Relaxed structures from a DFT study of one Zr atom on free-standing graphene with a six-atom hole (one ring) whose 6 rim atoms are replaced by N

They can include metastable forms and reference structures, such as a clean host or a free molecule. Learned potentials proposed many of the starting structures, and made any amorphous part.

A slab (C60N6Zr), relaxed in r2SCAN+rVV10:
67
Lattice="14.7285 0 0 -7.3642 12.7552 0 0 0 14" pbc="T T F"
C 3.618 0.74 0.019
C 6.13 0.712 0.019
C 8.611 0.708 0.019
C 11.103 0.705 0.019
N 12.346 1.345 0.018
N 2.448 1.41 0.019
C 4.89 1.414 0.019
C 7.369 1.419 0.019
C 9.854 1.405 0.019
C 12.319 2.744 0.019
N 0.006 2.781 0.019
C 2.451 2.76 0.019
C 4.905 2.831 0.019
C 7.373 2.835 0.019
C 9.843 2.824 0.019
C -1.17 3.48 0.019
C 1.175 3.476 0.019
C 3.669 3.527 0.019
C 6.142 3.546 0.019
C 8.613 3.542 0.019
C 11.093 3.505 0.019
C -1.214 4.923 0.019
C 1.226 4.92 0.02
C 11.069 4.942 0.019
C 3.683 4.952 0.019
C 6.143 4.969 0.019
C 8.604 4.969 0.019
C 0.006 5.646 0.02
C -2.44 5.653 0.019
C 2.454 5.653 0.02
C 4.914 5.674 0.019
C 7.374 5.689 0.019
C 9.831 5.676 0.019
C -2.451 7.085 0.02
C 0.007 7.076 0.021
C 2.463 7.083 0.02
C 4.921 7.106 0.019
C 7.369 7.116 0.019
C 9.816 7.113 0.019
C -3.685 7.813 0.019
C -1.226 7.792 0.021
C 1.234 7.79 0.021
C 3.698 7.811 0.02
C 6.146 7.836 0.019
C 8.584 7.854 0.019
C -3.702 9.237 0.019
C -1.228 9.217 0.021
C 1.244 9.219 0.021
C 3.718 9.243 0.02
C 6.173 9.273 0.019
C 8.532 9.301 0.019
C -2.467 9.933 0.02
C 0.002 9.925 0.021
C 2.469 9.929 0.02
C -4.926 10.005 0.019
C 4.939 9.981 0.019
N 7.346 10.011 0.019
C 0.002 11.343 0.02
N -4.929 11.363 0.019
C -2.481 11.351 0.019
C 2.49 11.351 0.019
N 4.98 11.391 0.019
C -3.754 12.029 0.019
C 3.733 12.047 0.019
C -1.239 12.051 0.019
C 1.244 12.052 0.019
Zr 6.834 12.594 0.018

A slab (C60N6Zr), relaxed in r2SCAN+rVV10:
67
Lattice="14.7285 0 0 -7.3642 12.7552 0 0 0 14" pbc="T T F"
C 3.597 0.73 7
C 6.116 0.708 7
C 8.609 0.706 7
C 11.125 0.718 7
N 2.419 1.406 7
C 4.873 1.406 7.001
C 7.362 1.413 7.002
C 9.852 1.402 7.001
N 12.318 1.387 7
C 12.303 2.747 7.001
N 0 2.817 7
C 2.431 2.756 7
C 4.889 2.823 7.003
C 7.363 2.827 7.004
C 9.838 2.82 7.003
C -1.168 3.494 6.999
C 1.164 3.496 6.999
C 3.654 3.52 7.002
C 6.128 3.538 7.005
C 8.6 3.536 7.005
C 11.076 3.514 7.002
C -1.223 4.934 6.998
C 1.217 4.934 6.998
C 3.669 4.946 7.001
C 11.056 4.943 7.002
C 6.13 4.957 7.005
C 8.595 4.957 7.006
C -2.45 5.658 7
C -0.003 5.656 6.997
C 2.444 5.657 6.998
C 4.902 5.665 7.003
C 7.362 5.679 7.006
C 9.821 5.668 7.004
C -2.461 7.086 6.998
C -0.004 7.085 6.995
C 2.452 7.083 6.997
C 4.909 7.096 7.002
C 7.36 7.096 7.005
C 9.809 7.102 7.003
C -3.698 7.808 7
C -1.236 7.796 6.995
C 1.227 7.795 6.994
C 3.689 7.803 6.998
C 6.138 7.824 7.003
C 8.577 7.835 7.004
C -3.717 9.233 6.999
C -1.243 9.223 6.995
C 1.236 9.222 6.994
C 3.707 9.229 6.997
C 6.156 9.247 7.001
C 8.548 9.264 7.002
C -2.482 9.932 6.997
C -0.005 9.928 6.994
C 2.471 9.929 6.995
C -4.949 9.977 7
C 4.936 9.959 6.999
N 7.346 10.002 7.001
C -0.004 11.345 6.996
N -4.998 11.36 7
C -2.512 11.354 6.997
C 2.507 11.352 6.996
N 5.005 11.357 6.998
C -3.792 12.032 6.999
C -1.257 12.05 6.997
C 1.25 12.049 6.997
C 3.778 12.034 6.998
Zr 7.212 12.214 7
